Computed properties of Na2CdTe2 (P3m1)

This crystal was modelled from Na2CdS2 (P3m1; itself a constructed crystal) by replacing S by Te.

The geometry is from r2SCAN (VASP, 450 eV cutoff) under symmetry constraints. Single-point runs followed with the hybrid HSE06 (VASP).

Computing times, on virtual CPUs of a shared AMD EPYC server
Method | k-points | One run
r2SCAN (VASP) | 7×7×4 | 2 min on 1 CPU
MS2 (VASP) | 7×7×4 | 89 s on 1 CPU
HSE06 (VASP) | 4×4×2 | 2.7 min on 1 CPU
DD-RSH-CAM (VASP) | 4×4×2 | 3.8 min on 1 CPU
One run is the wall time to compute the 5-atom cell from scratch, at fixed geometry with those k-points, plus any analysis of its bands, orbitals and charges, which differs between methods. One run of DD-RSH-CAM (VASP) leaves out the run for its permittivity.

Spin-orbit coupling is left out of the properties listed below, though the crystal holds Te. For the thermal conductivity, force constants were fitted to randomly displaced supercells, with k-meshes of their own, for the phonons' Boltzmann equation with three-phonon, four-phonon and isotope scattering. The crystal is perfect, ordered and at its 0 K volume, and conduction and scattering by electrons are left out. With r2SCAN or PBEsol, half of about 90 measured crystals came within a fifth and nine in ten within a factor of 2, not counting the softest and most anharmonic, for which no value is given. Heat that tunnels between modes is added, by Wigner's formula. Where no program gave Born charges under r2SCAN, PBEsol's were used, which in eleven tests changed a value by up to 4%. Where vibrations are sensitive to thermal motion, as here, PBEsol has typically come out a sixth too low.

{"space_group": "P3m1 (No. 156)", "abc_angstrom": [4.827, 4.827, 7.618], "angles": [90, 90, 120], "sites": [["Na", "1b", 0.3333, 0.6667, 0.9865], ["Na", "1c", 0.6667, 0.3333, 0.3078], ["Te", "1b", 0.3333, 0.6667, 0.5812], ["Te", "1a", 0, 0, 0.0994], ["Cd", "1a", 0, 0, 0.7228]]}

At 0 K, PBEsol in the program VASP finds no imaginary vibration at the zone centre.

Property | Method and value
Band gap (eV) | r2SCAN gives 1.07, HSE06 gives 1.36
Formation energy (eV/atom) | r2SCAN gives −0.885
Volume per atom (Å³) | r2SCAN gives 30.74
Mean lattice thermal conductivity at 300 K (W/(m K)) | r2SCAN gives 1.05

In r2SCAN the gap is direct; the valence edge is mainly Te p; the conduction edge is mainly Cd s and Te s. WC in the program GPAW disagrees on the band gap, giving 0.51 eV. SOGGA typically makes a semiconductor's gap 1.2 eV too narrow. SOGGA in the program VASP disagrees on the band gap, giving 0.54 eV.